Relaxed structures: Ta2Ni3

Biaxial strain was applied to Ta2Ni3 in the (001) plane. Positive strain is tensile. The atoms and the rest of the lattice relaxed, so that the only stress is the imposed one.

Ta2Ni3 (P4/nmm), relaxed in PBEsol (VASP):
{"group": "P4/nmm", "origin": 2, "cell": {"a": 3.132, "c": 13.547}, "sites": [["Ni", "2c", 0.25, 0.25, 0.1633], ["Ni", "2c", 0.25, 0.25, 0.5479], ["Ni", "2c", 0.25, 0.25, 0.7398], ["Ta", "2c", 0.25, 0.25, 0.356], ["Ta", "2c", 0.25, 0.25, 0.9325]]}

Ta2Ni3 (P4/nmm), relaxed in LDA (SIESTA):
{"group": "P4/nmm", "origin": 2, "cell": {"a": 3.089, "c": 13.411}, "sites": [["Ni", "2c", 0.25, 0.25, 0.1639], ["Ni", "2c", 0.25, 0.25, 0.5473], ["Ni", "2c", 0.25, 0.25, 0.7402], ["Ta", "2c", 0.25, 0.25, 0.3562], ["Ta", "2c", 0.25, 0.25, 0.9321]]}

Ta2Ni3 (P4/nmm), -1% biaxial strain in the (001) plane, relaxed in r2SCAN (VASP):
{"group": "P4/nmm", "origin": 2, "cell": {"a": 3.114, "c": 13.744}, "sites": [["Ni", "2c", 0.25, 0.25, 0.1643], ["Ni", "2c", 0.25, 0.25, 0.5477], ["Ni", "2c", 0.25, 0.25, 0.7394], ["Ta", "2c", 0.25, 0.25, 0.3561], ["Ta", "2c", 0.25, 0.25, 0.932]]}

Ta2Ni3 (P4/nmm), -1% biaxial strain in the (001) plane, relaxed in PBEsol (VASP):
{"group": "P4/nmm", "origin": 2, "cell": {"a": 3.101, "c": 13.671}, "sites": [["Ni", "2c", 0.25, 0.25, 0.1641], ["Ni", "2c", 0.25, 0.25, 0.5476], ["Ni", "2c", 0.25, 0.25, 0.7399], ["Ta", "2c", 0.25, 0.25, 0.3561], ["Ta", "2c", 0.25, 0.25, 0.9322]]}

Ta2Ni3 (P4/nmm), -0.5% biaxial strain in the (001) plane, relaxed in r2SCAN (VASP):
{"group": "P4/nmm", "origin": 2, "cell": {"a": 3.13, "c": 13.681}, "sites": [["Ni", "2c", 0.25, 0.25, 0.1639], ["Ni", "2c", 0.25, 0.25, 0.5478], ["Ni", "2c", 0.25, 0.25, 0.7394], ["Ta", "2c", 0.25, 0.25, 0.356], ["Ta", "2c", 0.25, 0.25, 0.9322]]}

Ta2Ni3 (P4/nmm), -0.5% biaxial strain in the (001) plane, relaxed in PBEsol (VASP):
{"group": "P4/nmm", "origin": 2, "cell": {"a": 3.117, "c": 13.607}, "sites": [["Ni", "2c", 0.25, 0.25, 0.1637], ["Ni", "2c", 0.25, 0.25, 0.5478], ["Ni", "2c", 0.25, 0.25, 0.7398], ["Ta", "2c", 0.25, 0.25, 0.3561], ["Ta", "2c", 0.25, 0.25, 0.9323]]}

Ta2Ni3 (P4/nmm), +0.5% biaxial strain in the (001) plane, relaxed in r2SCAN (VASP):
{"group": "P4/nmm", "origin": 2, "cell": {"a": 3.161, "c": 13.563}, "sites": [["Ni", "2c", 0.25, 0.25, 0.1631], ["Ni", "2c", 0.25, 0.25, 0.5481], ["Ni", "2c", 0.25, 0.25, 0.7393], ["Ta", "2c", 0.25, 0.25, 0.3559], ["Ta", "2c", 0.25, 0.25, 0.9324]]}

Ta2Ni3 (P4/nmm), +0.5% biaxial strain in the (001) plane, relaxed in PBEsol (VASP):
{"group": "P4/nmm", "origin": 2, "cell": {"a": 3.148, "c": 13.488}, "sites": [["Ni", "2c", 0.25, 0.25, 0.1629], ["Ni", "2c", 0.25, 0.25, 0.5481], ["Ni", "2c", 0.25, 0.25, 0.7397], ["Ta", "2c", 0.25, 0.25, 0.3559], ["Ta", "2c", 0.25, 0.25, 0.9326]]}

Ta2Ni3 (P4/nmm), +1% biaxial strain in the (001) plane, relaxed in r2SCAN (VASP):
{"group": "P4/nmm", "origin": 2, "cell": {"a": 3.177, "c": 13.507}, "sites": [["Ni", "2c", 0.25, 0.25, 0.1628], ["Ni", "2c", 0.25, 0.25, 0.5482], ["Ni", "2c", 0.25, 0.25, 0.7393], ["Ta", "2c", 0.25, 0.25, 0.3558], ["Ta", "2c", 0.25, 0.25, 0.9325]]}

Ta2Ni3 (P4/nmm), +1% biaxial strain in the (001) plane, relaxed in PBEsol (VASP):
{"group": "P4/nmm", "origin": 2, "cell": {"a": 3.163, "c": 13.431}, "sites": [["Ni", "2c", 0.25, 0.25, 0.1625], ["Ni", "2c", 0.25, 0.25, 0.5482], ["Ni", "2c", 0.25, 0.25, 0.7397], ["Ta", "2c", 0.25, 0.25, 0.3558], ["Ta", "2c", 0.25, 0.25, 0.9327]]}

Ta2Ni3 (P4/nmm), +1% biaxial strain in the (001) plane, relaxed in LDA (SIESTA):
{"group": "P4/nmm", "origin": 2, "cell": {"a": 3.12, "c": 13.293}, "sites": [["Ni", "2c", 0.25, 0.25, 0.1632], ["Ni", "2c", 0.25, 0.25, 0.5475], ["Ni", "2c", 0.25, 0.25, 0.74], ["Ta", "2c", 0.25, 0.25, 0.356], ["Ta", "2c", 0.25, 0.25, 0.9324]]}

Ta2Ni3 (P4/nmm), +1% biaxial strain in the (001) plane, other dimensions held, relaxed in r2SCAN (VASP):
{"group": "P4/nmm", "origin": 2, "cell": {"a": 3.177, "c": 13.621}, "sites": [["Ni", "2c", 0.25, 0.25, 0.163], ["Ni", "2c", 0.25, 0.25, 0.5483], ["Ni", "2c", 0.25, 0.25, 0.7391], ["Ta", "2c", 0.25, 0.25, 0.3559], ["Ta", "2c", 0.25, 0.25, 0.9324]]}

Ta2Ni3 (P4/nmm), +1% biaxial strain in the (001) plane, other dimensions held, relaxed in PBEsol (VASP):
{"group": "P4/nmm", "origin": 2, "cell": {"a": 3.163, "c": 13.547}, "sites": [["Ni", "2c", 0.25, 0.25, 0.1627], ["Ni", "2c", 0.25, 0.25, 0.5483], ["Ni", "2c", 0.25, 0.25, 0.7395], ["Ta", "2c", 0.25, 0.25, 0.3559], ["Ta", "2c", 0.25, 0.25, 0.9326]]}
